Relaxed crystal structures

V3N (P6322), relaxed in r2SCAN:
{"group": "P6_322", "cell": {"a": 4.8, "c": 4.553}, "sites": [["V", "6g", 0.3358, 0, 0], ["N", "2c", "1/3", "2/3", 0.25]]}

V3N (C2221), relaxed in r2SCAN:
{"group": "C222_1", "cell": {"a": 4.535, "b": 8.708, "c": 4.575}, "sites": [["V", "4a", 0.2844, 0, 0], ["V", "8c", 0.8019, 0.171, 0.0335], ["N", "4b", 0, 0.3451, 0.25]]}

Tc3N (P-3m1), relaxed in r2SCAN:
{"group": "P-3m1", "cell": {"a": 2.801, "c": 14.049}, "sites": [["Tc", "2d", "1/3", "2/3", 0.0737], ["Tc", "2d", "1/3", "2/3", 0.2707], ["Tc", "2d", "1/3", "2/3", 0.58], ["N", "2d", "1/3", "2/3", 0.8264]]}

Tc3N (P63/mmc), relaxed in r2SCAN:
{"group": "P6_3/mmc", "cell": {"a": 2.785, "c": 14.228}, "sites": [["Tc", "2a", 0, 0, 0], ["Tc", "4f", "1/3", "2/3", 0.1524], ["N", "2b", 0, 0, 0.25]]}

Tc3N (P-6m2), relaxed in r2SCAN:
{"group": "P-6m2", "cell": {"a": 2.759, "c": 7.262}, "sites": [["Tc", "1f", "2/3", "1/3", 0.5], ["Tc", "2h", "1/3", "2/3", 0.1945], ["N", "1a", 0, 0, 0]]}

V3N (Cmc21), relaxed in r2SCAN:
{"group": "Cmc2_1", "cell": {"a": 2.725, "b": 14.9, "c": 4.451}, "sites": [["V", "4a", 0, 0.7818, 0.0169], ["V", "4a", 0, 0.1167, -0.0157], ["V", "4a", 0, 0.4489, 0], ["N", "4a", 0, 0.6644, 0.2574]]}

V3N (P21), relaxed in r2SCAN:
{"group": "P2_1", "cell": {"a": 2.746, "b": 4.423, "c": 7.426, "beta": 95.79}, "sites": [["V", "2a", 0.7644, 0.01, 0.5653], ["V", "2a", 0.156, 0.98, 0.2319], ["V", "2a", 0.3393, -0.011, 0.9078], ["N", "2a", 0.6936, 0.2501, 0.3282]]}

Be3N (P6322), relaxed in r2SCAN:
{"group": "P6_322", "cell": {"a": 4.248, "c": 3.944}, "sites": [["Be", "6g", 0.3303, 0, 0], ["N", "2c", "1/3", "2/3", 0.25]]}

Be3N (P-3m1), relaxed in r2SCAN:
{"group": "P-3m1", "cell": {"a": 2.575, "c": 5.939}, "sites": [["Be", "2d", "1/3", "2/3", 0.1352], ["Be", "1b", 0, 0, 0.5], ["N", "1a", 0, 0, 0]]}

Tc3N (P63/mmc), relaxed in r2SCAN:
{"group": "P6_3/mmc", "cell": {"a": 2.802, "c": 14.016}, "sites": [["Tc", "2b", 0, 0, 0.25], ["Tc", "4f", "1/3", "2/3", 0.0974], ["N", "2a", 0, 0, 0]]}

Tc3N (P63/mmc), relaxed in r2SCAN:
{"group": "P6_3/mmc", "cell": {"a": 2.8, "c": 28.072}, "sites": [["Tc", "4f", "1/3", "2/3", 0.0487], ["Tc", "4e", 0, 0, 0.1247], ["Tc", "4f", "1/3", "2/3", 0.2008], ["N", "2a", 0, 0, 0], ["N", "2b", 0, 0, 0.25]]}
